Relaxed point defects in AlIr7 (Fm-3m)

Each is one defect in a periodic cell, named by the atoms that it adds and removes. Nearby atoms may have rearranged, and its site needn't be the most stable one. Unless it was free, the lattice is the bulk crystal's, which may come from another functional.

One interstitial H atom (AlHIr7), relaxed in PBEsol with the lattice free:
9
Lattice="3.8497 0 -3.8497 -3.8497 -3.8497 0 0 3.8497 -3.8498" pbc="T T T"
Al 3.822 3.82 -7.67
Ir 1.897 1.895 -7.644
Ir 1.897 -0.004 -5.745
Ir -0.002 1.895 -5.745
Ir 3.796 1.895 -5.745
Ir 1.897 3.794 -5.745
Ir -0.028 -0.03 -3.82
Ir 1.897 1.895 -3.846
H -1.953 -1.955 -1.895
